Relaxed structures: R-3 Ba2BiSbO6(0001) on P63/mmc MoTe2(0001)

2 cells of Ba2BiSbO6(0001) on 6 of MoTe2(0001), with [2-1-10] along [1-100]; the film is strained by +1.2% and +1.2% in the plane and −1.0% along its normal. The learned potential PET-MAD placed the film on the substrate, for up to three pairs of terminations. DFT then relaxed up to 6 Å on each side of the interface, with the rest of the substrate held and the rest of the film rigid, and the same atoms of each slab alone.

The interface (16 Ba, 8 Bi, 24 Mo, 48 O, 8 Sb and 48 Te atoms), relaxed in r2SCAN+rVV10:
152
Lattice="0 6.1415 0 -10.6375 0 0 0 0 60.48" pbc="T T F"
Te -8.87 1.024 7.017
Te -5.324 1.024 7.017
Te -1.778 1.024 7.017
Te -7.097 4.094 7.017
Te -3.551 4.094 7.017
Te -0.005 4.094 7.017
Mo -7.099 2.048 8.806
Mo -3.553 2.048 8.806
Mo -0.007 2.048 8.806
Mo -8.871 5.119 8.806
Mo -5.326 5.119 8.806
Mo -1.78 5.119 8.806
Te -8.87 1.024 10.6
Te -5.325 1.024 10.6
Te -1.779 1.024 10.6
Te -7.098 4.094 10.6
Te -3.552 4.094 10.6
Te -0.006 4.094 10.6
Te -7.092 2.047 14.078
Te -3.546 2.047 14.078
Te 0 2.047 14.078
Te -8.865 5.118 14.078
Te -5.319 5.118 14.078
Te -1.773 5.118 14.078
Mo -8.865 1.024 15.873
Mo -5.319 1.024 15.873
Mo -1.773 1.024 15.873
Mo -7.092 4.094 15.873
Mo -3.546 4.094 15.873
Mo 0 4.094 15.873
Te -7.092 2.047 17.669
Te -3.546 2.047 17.669
Te 0 2.047 17.669
Te -8.865 5.118 17.669
Te -5.319 5.118 17.669
Te -1.773 5.118 17.669
Te -8.865 1.024 21.198
Te -5.319 1.024 21.198
Te -1.773 1.024 21.198
Te -7.092 4.094 21.198
Te -3.546 4.094 21.198
Te 0 4.094 21.198
Mo -7.092 2.047 22.993
Mo -3.546 2.047 22.993
Mo 0 2.047 22.993
Mo -8.865 5.118 22.993
Mo -5.319 5.118 22.993
Mo -1.773 5.118 22.993
Te -8.865 1.024 24.788
Te -5.319 1.024 24.788
Te -1.773 1.024 24.788
Te -7.092 4.094 24.788
Te -3.546 4.094 24.788
Te 0 4.094 24.788
Te -10.627 2.037 28.278
Te -7.069 2.042 28.279
Te -3.526 2.05 28.278
Te -8.844 5.123 28.274
Te -5.287 5.11 28.27
Te -1.775 5.117 28.273
Mo 0 4.101 30.047
Mo -8.847 1.026 30.079
Mo -5.283 1.007 30.062
Mo -1.772 1.012 30.075
Mo -7.055 4.103 30.061
Mo -3.532 4.087 30.09
Te -7.039 2.057 31.837
Te -0.009 2.064 31.839
Te -8.852 5.089 31.835
Te -3.531 2.037 31.885
Te -5.298 5.116 31.89
Te -1.758 5.114 31.881
Bi -8.828 1.009 34.647
O -5.694 3.579 35.509
O -10.594 0.571 35.648
Ba -4.982 0.954 35.585
O -2.431 2.356 35.623
Ba -0.482 3.996 35.602
O -8.537 2.777 35.727
O -2.663 5.64 35.715
O -7.621 5.829 35.701
Sb -1.771 0.898 36.72
Sb -7.112 3.991 36.719
O -0.735 2.223 37.83
Ba -3.588 3.971 37.758
O -5.964 5.244 37.811
O -3.409 1.139 37.904
O -6.577 2.433 37.889
O -8.654 4.361 37.911
O -1.103 5.565 37.94
Ba -8.876 0.928 38.088
Bi -5.308 0.899 39.164
Bi -0.017 3.994 39.175
O -7.251 0.587 40.429
Ba -1.774 0.902 40.351
O -9.398 2.459 40.434
O -4.622 2.728 40.433
O -1.932 3.658 40.429
Ba -7.093 3.973 40.351
O -4.079 5.53 40.434
O -9.941 5.799 40.433
Sb -8.863 0.901 41.579
Sb -3.545 3.972 41.579
O -10.473 1.214 42.731
O -7.787 2.148 42.726
O -3.009 2.412 42.724
O -5.155 4.285 42.731
O -2.469 5.219 42.726
O -8.328 5.483 42.724
Ba -5.319 0.902 42.809
Ba -0.001 3.973 42.809
Bi -1.773 0.902 44
Bi -7.092 3.973 44
Ba -8.866 0.902 45.19
Ba -3.547 3.973 45.19
O -3.705 0.587 45.269
O -5.852 2.459 45.273
O -1.077 2.728 45.272
O -9.024 3.658 45.269
O -0.533 5.53 45.273
O -6.395 5.799 45.272
Sb -5.317 0.901 46.419
Sb -10.636 3.972 46.419
Ba -1.774 0.902 47.648
O -6.927 1.214 47.57
O -4.242 2.148 47.565
O -10.101 2.412 47.563
Ba -7.092 3.973 47.648
O -1.609 4.285 47.57
O -9.56 5.219 47.565
O -4.782 5.483 47.563
Bi -8.845 0.887 48.81
Bi -3.549 3.967 48.836
Ba -0.003 3.964 49.947
O -2.217 2.417 50.085
O -5.469 3.72 50.092
O -7.765 5.45 50.063
O -0.125 0.519 50.243
O -8.175 2.684 50.164
O -2.826 5.749 50.195
Ba -5.255 0.893 50.279
Sb -1.745 0.89 51.315
Sb -7.107 3.973 51.274
Ba -8.432 0.876 52.323
O -6.456 2.495 52.342
O -6.215 5.375 52.272
O -3.246 1.308 52.419
O -0.387 2.136 52.409
Ba -3.92 3.915 52.419
O -8.946 4.299 52.381
O -1.27 5.178 52.413
Bi -0.033 3.896 53.47

The strained slab of R-3 Ba2BiSbO6(0001) alone (16 Ba, 8 Bi, 48 O and 8 Sb atoms), relaxed in r2SCAN+rVV10:
80
Lattice="0 6.1415 0 -10.6375 0 0 0 0 32" pbc="T T F"
Bi -8.837 0.981 6.535
O -10.56 0.596 7.615
Ba -4.973 0.96 7.602
O -8.474 2.728 7.604
O -5.633 3.593 7.569
O -7.623 5.829 7.597
O -2.415 2.383 7.67
Ba -0.43 4 7.675
O -2.651 5.652 7.729
Sb -1.766 0.906 8.735
Sb -7.118 3.983 8.694
Ba -3.611 3.986 9.736
O -8.731 4.335 9.778
O -6.04 5.272 9.812
O -3.405 1.135 9.92
O -0.71 2.203 9.853
O -6.613 2.449 9.902
O -1.083 5.566 9.935
Ba -8.87 0.912 10.041
Bi -5.317 0.906 11.172
Bi -0.027 3.987 11.194
Ba -1.777 0.904 12.35
Ba -7.096 3.975 12.35
O -7.254 0.589 12.428
O -9.401 2.461 12.433
O -4.626 2.73 12.432
O -1.936 3.66 12.428
O -4.083 5.532 12.433
O -9.944 5.801 12.432
Sb -8.867 0.903 13.578
Sb -3.548 3.974 13.578
O -10.477 1.216 14.73
O -7.791 2.15 14.725
O -3.013 2.414 14.723
O -5.158 4.287 14.73
O -2.472 5.221 14.725
O -8.332 5.485 14.723
Ba -5.323 0.904 14.808
Ba -0.004 3.975 14.808
Bi -1.777 0.904 15.999
Bi -7.095 3.975 15.999
Ba -8.869 0.904 17.189
Ba -3.55 3.975 17.189
O -3.708 0.589 17.268
O -5.856 2.461 17.272
O -1.08 2.73 17.271
O -9.027 3.66 17.268
O -0.537 5.532 17.272
O -6.399 5.801 17.271
Sb -5.321 0.903 18.418
Sb -0.002 3.974 18.418
Ba -1.777 0.904 19.647
O -6.931 1.216 19.569
O -4.245 2.15 19.564
O -10.104 2.414 19.562
Ba -7.096 3.975 19.647
O -1.612 4.287 19.569
O -9.564 5.221 19.564
O -4.786 5.485 19.562
Bi -8.849 0.889 20.809
Bi -3.552 3.969 20.835
Ba -0.006 3.966 21.946
O -2.22 2.418 22.084
O -5.473 3.721 22.091
O -7.768 5.452 22.062
O -0.128 0.521 22.242
O -8.178 2.686 22.163
O -2.829 5.751 22.194
Ba -5.259 0.895 22.278
Sb -1.748 0.892 23.314
Sb -7.11 3.975 23.273
Ba -8.435 0.878 24.322
O -6.459 2.497 24.341
O -6.218 5.377 24.271
O -3.249 1.31 24.419
O -0.39 2.138 24.408
Ba -3.923 3.917 24.418
O -8.95 4.301 24.38
O -1.274 5.18 24.412
Bi -0.036 3.898 25.469
